Relaxed surfaces of In3SbS2 (Pmn21)

Miller indices refer to the conventional cell with roughly a = 4.2 Å, b = 17.3 Å, c = 4.3 Å. A slab's termination, or an adsorbate's site, needn't be the most stable one. Unless it was free, the lattice is the bulk crystal's, which may come from another functional.

A (101) slab (24 In, 16 S and 8 Sb atoms), relaxed in r2SCAN+rVV10 with the first 24 atoms held:
48
Lattice="5.8851 0 0 0 17.0045 0 0 0 23.4345" pbc="T T F"
S 2.681 1.221 10.121
Sb 5.614 4.18 10.112
In 2.684 4.383 10.125
S 2.692 7.162 10.132
S 5.634 9.843 10.132
In 5.627 12.621 10.125
Sb 2.672 12.824 10.112
S 5.624 15.784 10.121
In 5.729 7.18 10.225
In 2.787 9.824 10.225
In 0.001 1.321 10.38
In 2.944 15.684 10.38
S 5.668 1.221 13.064
Sb 2.716 4.18 13.054
In 5.671 4.383 13.067
S 5.678 7.162 13.074
S 2.736 9.843 13.074
In 2.728 12.621 13.067
Sb 5.658 12.824 13.054
S 2.725 15.784 13.064
In 2.831 7.18 13.168
In 5.773 9.824 13.168
In 2.987 1.321 13.322
In 0.045 15.684 13.322
Sb 2.693 4.097 6.978
Sb 5.635 12.907 6.978
In 5.644 4.406 7.209
In 2.702 12.599 7.209
In 2.751 7.167 7.392
In 5.694 9.837 7.392
S 5.603 1.217 7.496
In 3.003 1.289 7.544
S 5.646 7.134 7.487
S 2.703 9.871 7.487
In 0.06 15.715 7.544
S 2.66 15.787 7.496
In 0.063 7.173 15.765
In 3.005 9.832 15.765
S 2.784 1.375 15.889
S 2.68 7.349 15.872
S 5.622 9.656 15.872
S 5.726 15.629 15.889
In 2.736 4.104 15.994
In 5.679 12.901 15.994
In 5.799 1.351 16.121
In 2.856 15.654 16.121
Sb 5.666 4.418 16.286
Sb 2.724 12.586 16.286

A (101) slab (24 In, 16 S and 8 Sb atoms), relaxed in r2SCAN+rVV10 with the first 12 atoms held:
48
Lattice="5.8851 0 0 0 17.0045 0 0 0 26.109" pbc="T T F"
S 2.681 1.221 12.796
Sb 5.614 4.18 12.787
In 2.684 4.383 12.799
S 2.692 7.162 12.806
S 5.634 9.843 12.806
In 5.627 12.621 12.799
Sb 2.672 12.824 12.787
S 5.624 15.784 12.796
In 5.729 7.18 12.9
In 2.787 9.824 12.9
In 0.001 1.321 13.054
In 2.944 15.684 13.054
In 0.646 2.431 7.777
Sb 2.721 4.095 9.54
Sb 5.614 12.887 9.648
In 2.679 12.563 9.923
S 5.56 1.105 10.049
In 5.616 4.484 9.961
In 2.716 7.17 10.008
In 5.671 9.811 9.952
In 2.952 1.267 10.212
S 5.615 7.082 10.206
S 2.69 9.879 10.234
In 0.069 15.628 10.242
S 2.648 15.768 10.191
S 5.67 1.287 15.681
Sb 2.692 4.237 15.723
S 5.613 7.248 15.674
S 2.667 9.736 15.653
Sb 5.643 12.769 15.729
S 2.721 15.72 15.711
In 2.92 7.131 15.784
In 5.852 9.861 15.753
In 2.979 1.284 16.073
In 5.652 4.042 16.142
In 2.718 12.935 16.077
In 5.884 15.733 16.104
In 0.083 7.139 18.323
In 3.011 9.883 18.317
S 2.654 7.412 18.439
S 5.6 9.603 18.42
S 2.834 1.393 18.554
S 5.748 15.602 18.61
In 2.643 3.938 18.668
In 5.661 13.058 18.661
Sb 5.606 4.494 19.1
Sb 2.717 12.571 19.079
In 2.618 15.885 19.412

A (111) slab (24 In, 16 S and 8 Sb atoms), relaxed in r2SCAN+rVV10 with the first 18 atoms held:
48
Lattice="5.8851 0 0 2.8987 17.2572 0 0 0 25.713" pbc="T T F"
In 5.642 7.61 10.692
In 2.699 10.216 11.143
S 5.546 10.25 11.054
In 5.539 12.989 11.521
Sb 2.584 13.191 11.543
S 5.536 16.106 12.056
In 2.856 15.963 12.294
S 5.58 1.254 12.473
In 2.9 1.308 12.745
Sb 2.628 4.172 12.968
In 5.583 4.37 13.015
S 5.59 7.106 13.496
In 2.743 7.109 13.591
S 2.648 9.748 13.953
In 5.685 9.714 14.042
In 2.641 12.487 14.42
Sb 5.57 12.689 14.442
S 2.637 15.604 14.956
Sb 2.611 5.579 6.857
In 5.577 5.7 7.287
S 5.433 8.296 7.978
In 2.841 8.07 8.155
Sb 5.554 13.734 8.17
S 2.532 10.564 8.443
In 5.767 10.834 8.46
In 2.636 13.764 8.669
In 5.755 16.401 9.44
S 8.437 16.414 9.501
S 2.582 1.718 9.718
In 2.629 4.451 9.667
In 5.829 1.698 9.898
Sb 5.555 4.643 10.057
S 2.579 7.663 10.727
In 5.84 15.481 15.141
S 2.671 0.758 15.351
In 5.846 0.876 15.704
In 2.66 3.966 15.878
Sb 5.593 3.741 16.002
In 5.734 6.706 16.218
S 2.635 6.683 16.28
S 5.589 9.236 16.671
In 2.805 9.307 16.709
In 5.623 12.294 17.343
Sb 2.661 12.16 17.606
In 2.97 15.005 17.6
S 5.608 15.034 17.683
S 5.679 0.129 18.146
In 2.858 0.693 18.401

A (121) slab (24 In, 16 S and 8 Sb atoms), relaxed in r2SCAN+rVV10 with the first 17 atoms held:
48
Lattice="5.8851 0 0 -0.0877 17.9939 0 0 0 24.788" pbc="T T F"
S 2.604 7.825 10.952
In 5.642 7.812 11.047
S 2.549 16.939 10.982
In 5.755 16.76 11.193
S 5.58 1.252 11.78
S 5.546 10.359 11.829
In 2.699 10.311 11.911
In 2.9 1.262 12.057
Sb 2.628 4.052 12.739
In 5.539 12.987 12.731
In 5.583 4.239 12.817
Sb 2.584 13.183 12.785
S 5.59 6.863 13.733
In 2.743 6.85 13.827
S 5.536 15.976 13.762
In 2.856 15.798 13.974
S 2.681 0.29 14.56
Sb 2.609 6.404 6.84
Sb 2.593 15.387 6.912
In 5.571 6.373 7.3
In 5.564 15.484 7.333
S 5.378 17.967 8.296
S 5.452 8.806 8.425
In 2.844 8.677 8.502
In 2.834 17.708 8.51
S 2.568 2.137 9.133
S 2.538 11.125 9.179
In 5.732 11.231 9.28
In 0.015 2.191 9.396
In 2.621 5.026 9.534
In 2.591 13.986 9.566
Sb 5.547 4.984 9.92
Sb 5.517 14.108 9.969
S 2.617 9.363 14.482
In 5.749 9.381 14.763
In 5.843 0.369 14.922
In 2.664 3.463 15.588
In 2.635 12.367 15.586
Sb 5.592 3.179 15.676
Sb 5.559 12.178 15.667
S 2.626 5.998 16.344
In 5.824 6.044 16.277
In -0.012 14.992 16.272
S 2.624 14.959 16.428
S 5.603 8.354 17.112
S 5.595 17.244 17.224
In 2.765 8.87 17.413
In 2.777 17.778 17.549

A (010) slab (6 In, 4 S and 2 Sb atoms), relaxed in r2SCAN+rVV10 with the first 4 atoms held:
12
Lattice="4.1303 0 0 0 4.1923 0 0 0 28.5659" pbc="T T F"
In 2.065 1.672 12.63
Sb 0 3.751 12.832
In 0 4.132 15.692
S 2.065 1.668 15.792
In 2.065 1.816 7.189
S 0 3.86 7.276
In 0 3.991 9.823
S 2.065 1.674 9.939
S 0 3.737 18.246
In 2.065 1.979 18.362
In 0 3.858 21.011
Sb 2.065 1.75 21.243

A (010) slab (18 In, 12 S and 6 Sb atoms), relaxed in r2SCAN+rVV10 with the first 12 atoms held:
36
Lattice="5.8851 0 0 -2.811 8.8267 0 0 0 28.5659" pbc="T T F"
In -0.258 2.645 12.63
In 2.728 5.587 12.63
In -0.17 8.529 12.63
Sb 2.672 2.632 12.832
Sb -0.227 5.574 12.832
Sb 2.759 8.517 12.832
In 2.944 2.9 15.692
In 0.045 5.842 15.692
In 3.031 8.785 15.692
S -0.261 2.641 15.792
S 2.725 5.584 15.792
S -0.174 8.526 15.792
In -0.169 2.688 6.827
In 2.859 5.709 6.834
S -0.177 6.234 7.241
S 2.652 2.198 7.311
S 2.803 8.617 7.329
In 0.292 8.622 7.542
In 2.867 2.832 9.807
In -0.054 5.688 9.774
S -0.272 2.724 9.892
S 2.722 5.511 9.864
In 3.022 8.793 9.862
S -0.189 8.549 10.039
S -0.237 5.565 18.245
S 2.66 2.626 18.251
S 2.749 8.508 18.255
In -0.047 2.853 18.364
In 2.938 5.794 18.364
In 0.041 8.74 18.363
In 2.745 2.707 21.001
In -0.153 5.649 21.001
In 2.833 8.591 20.999
Sb -0.207 2.697 21.25
Sb -0.119 8.582 21.25
Sb 2.78 5.64 21.251

A (010) slab (24 In, 16 S and 8 Sb atoms), relaxed in r2SCAN+rVV10:
48
Lattice="8.2606 0 0 4.1303 8.3846 0 0 0 28.7007" pbc="T T F"
In 4.125 0.357 6.183
In 8.25 4.236 6.915
In 4.121 4.85 6.878
S 1.831 2.168 7.2
S 6.413 2.166 7.208
S 5.965 6.93 7.175
S 10.544 6.93 7.178
In 8.255 0.348 7.388
In 2.055 2.547 9.74
In 6.183 6.778 9.74
In 10.322 6.781 9.742
In 6.189 2.548 9.752
Sb 4.12 4.65 10.143
Sb 8.255 4.695 10.131
Sb 4.12 0.466 10.181
Sb 8.254 0.511 10.39
In 4.107 4.182 12.922
In 8.269 4.183 12.907
In 8.237 8.347 12.919
S 6.187 2.578 13.143
In 4.142 8.252 13.064
S 2.059 2.563 13.236
S 6.201 6.706 13.265
S 10.31 6.728 13.256
S 4.119 0.46 15.386
S 4.122 4.644 15.411
S 8.256 4.622 15.408
S 8.262 0.469 15.475
In 6.179 2.028 15.566
In 2.075 2.113 15.714
In 10.304 6.226 15.737
In 6.204 6.218 15.756
Sb 6.189 2.605 18.259
Sb 2.064 2.56 18.465
Sb 10.322 6.733 18.505
Sb 6.195 6.781 18.518
In 4.134 0.486 18.895
In 8.251 0.486 18.885
In 4.127 4.635 18.916
In 8.256 4.633 18.918
In 6.19 2.445 21.259
S 4.35 0.641 21.462
S 8.031 0.642 21.455
S 4.35 4.263 21.458
S 8.028 4.265 21.458
In 6.19 6.332 21.73
In 10.323 6.947 21.773
In 2.063 2.437 22.464
